Relaxed surfaces of AlSF (I-4m2)

Miller indices refer to the conventional cell with roughly a = 3.6 Å, c = 14.7 Å. A slab's termination, or an adsorbate's site, needn't be the most stable one. Unless it was free, the lattice is the bulk crystal's, which may come from another functional.

A (101) slab (16 Al, 16 F and 16 S atoms), relaxed in r2SCAN with the first 14 atoms held:
48
Lattice="7.2628 0 0 -1.8157 7.647 0 0 0 27.4763" pbc="T T F"
F 1.816 2.376 12.281
F 5.447 2.376 12.281
Al 1.816 5.923 13.148
Al 5.447 5.923 13.148
S 0 7.203 13.461
S 3.631 7.203 13.461
F 0 1.822 14.015
F 3.631 1.822 14.015
Al 1.816 1.883 14.03
Al 5.447 1.883 14.03
S 1.816 4.211 14.599
S 5.447 4.211 14.599
F 1.816 1.514 15.809
F 5.447 1.514 15.809
F 4.487 3.336 6.056
F -0.044 3.428 6.768
Al 5.505 3.909 7.191
S 2.62 5.921 7.479
S -0.959 5.913 7.61
Al 0.967 4.59 7.722
F 5.4 3.143 8.722
F 1.568 3.298 8.744
Al 2.147 6.815 9.516
S 2.103 0.508 9.728
Al -1.496 6.823 9.692
S 5.742 0.478 9.76
F 0.038 2.712 10.535
F 3.677 2.736 10.453
Al 1.863 2.796 10.558
Al 5.496 2.755 10.568
S 1.806 5.136 10.986
S 5.437 5.09 11.027
Al 5.447 5.048 16.807
Al 1.816 5.05 16.809
S 0 6.335 17.059
S 3.632 6.333 17.064
F 0.001 0.916 17.506
F 3.632 0.917 17.505
Al 1.817 1.074 17.572
Al 5.448 1.074 17.573
S 1.815 3.318 18.142
S 5.452 3.318 18.143
F 1.819 0.87 19.371
F 5.446 0.869 19.371
Al 1.817 2.449 20.31
Al 5.449 2.448 20.31
S 0.001 2.709 21.476
S 3.633 2.726 21.471

A (116) slab (12 Al, 12 F and 12 S atoms), relaxed in r2SCAN:
36
Lattice="5.1356 0 0 0 10.7015 0 0 0 24.5236" pbc="T T F"
F 4.189 7.1 6.639
S 1.433 3.424 7.648
S 1.302 10.356 7.649
Al 2.218 1.538 8.232
Al 3.945 6.813 8.22
F 2.463 6.03 8.627
F 5.085 5.671 8.821
Al 1.415 4.739 9.471
S 3.836 8.586 9.537
Al 0.129 10.349 9.504
S 3.965 1.491 9.625
F 2.871 4.127 10.356
F 0.298 3.911 10.639
S 1.35 6.617 11.276
Al 3.972 3.102 11.381
Al 2.602 8.459 11.45
S 1.347 10.317 11.418
F 2.521 2.336 12.177
F 5.089 2.043 12.346
Al 1.404 1.276 13.142
S 3.915 4.763 13.106
Al 0.035 6.621 13.074
S 3.917 8.463 13.247
F 2.866 0.468 13.885
F 0.303 0.251 14.168
S 1.397 2.887 14.898
Al 2.697 4.731 15.019
S 1.269 6.494 14.986
Al 3.983 10.341 15.053
F 2.517 9.409 15.702
F 5.03 9.05 15.897
Al 4.786 2.841 16.291
Al 1.377 8.267 16.303
S 4.001 0.954 16.876
S 3.87 4.724 16.875
F 1.621 7.98 17.885

A (114) slab (20 Al, 20 F and 20 S atoms), relaxed in r2SCAN with the first 22 atoms held:
60
Lattice="9.3887 0 0 -2.8091 9.8796 0 0 0 24.5526" pbc="T T F"
S 5.867 3.003 10.914
S 4.462 7.943 10.914
F 0.08 0.023 11.184
Al 4.473 1.272 11.22
F -1.325 4.962 11.184
Al 3.068 6.212 11.22
F -0.523 2.521 11.256
F -1.927 7.461 11.256
S 2.376 2.01 11.527
S 0.972 6.95 11.527
Al 7.762 3.542 12.276
Al 6.358 8.482 12.276
S 5.165 0.134 13.026
S 3.76 5.073 13.026
F 7.361 2.093 13.296
Al 2.366 3.342 13.332
F 5.957 7.033 13.296
Al 0.961 8.282 13.332
F 6.759 4.591 13.368
F 5.354 9.531 13.368
S 0.269 4.081 13.639
S -1.135 9.021 13.639
F 1.216 4.302 6.776
F -0.024 9.378 6.83
S 3.555 8.346 7.067
S 5.599 2.624 7.233
Al 6.271 0.582 7.889
Al 1.318 4.371 8.395
Al 0.054 9.348 8.454
S 8.43 0.426 8.568
S 6.498 6.09 8.634
Al 5.029 8.031 8.686
Al 5.43 4.039 8.913
F 0.738 2.888 9.084
F 0.099 5.413 9.086
F -0.595 7.856 9.08
F 1.744 0.555 9.198
S 3.253 5 9.272
S 1.926 9.754 9.519
Al -1.054 6.4 10.119
Al 0.422 1.433 10.155
Al 7.17 0.731 14.424
Al 5.727 5.611 14.406
S 1.56 7.054 15.079
S 2.764 2.172 15.282
F 5.996 1.717 15.446
F 5.045 4.16 15.367
F 4.709 6.688 15.492
F 3.944 9.177 15.467
Al 1.458 0.229 15.648
S 8.873 1.434 15.926
Al -0.252 3.847 15.863
S 7.445 5.477 15.978
Al 3.402 7.655 16.12
Al 4.723 2.656 16.158
Al -0.183 6.746 16.661
S -0.758 8.813 17.327
S 0.85 4.899 17.467
F 3.407 7.692 17.745
F 4.913 2.67 17.771

A (102) slab (14 Al, 14 F and 14 S atoms), relaxed in r2SCAN with the first 14 atoms held:
42
Lattice="3.6314 0 0 0 16.5369 0 0 0 25.3385" pbc="T T F"
S 1.816 16.126 10.801
S 0 12.96 11.275
F 0 1.685 11.826
Al 1.816 1.742 11.854
Al 1.816 5.876 11.854
F 0 10.067 11.881
S 0 7.061 12.433
S 1.816 3.894 12.906
F 1.816 1.001 13.513
Al 0 9.213 13.485
F 1.816 9.156 13.457
Al 0 13.347 13.485
S 1.816 14.532 14.064
S 0 11.365 14.537
S 0 7.189 6.755
F 1.816 4.416 7.147
S 1.816 1.341 7.177
Al 1.816 6.229 7.48
Al 0 0.111 7.589
S 0 14.551 7.974
F 0 3.201 8.572
Al 1.816 3.437 8.677
F 0 11.107 8.662
S 1.816 5.483 9.669
Al 0 14.924 10.146
F 1.816 2.47 10.196
F 1.816 10.534 10.34
Al 0 10.877 10.29
F 0 0.39 15.1
F 0 8.515 15.087
Al 1.816 4.305 15.204
Al 1.816 0.827 15.303
S 0 5.534 15.781
Al 1.816 14.342 16.362
F 0 14.416 16.418
S 1.816 2.584 16.514
Al 0 7.703 16.639
F 1.816 16.076 16.635
F 1.816 7.469 16.727
Al 0 11.235 16.876
S 1.816 12.487 17.603
S 0 9.423 18.045
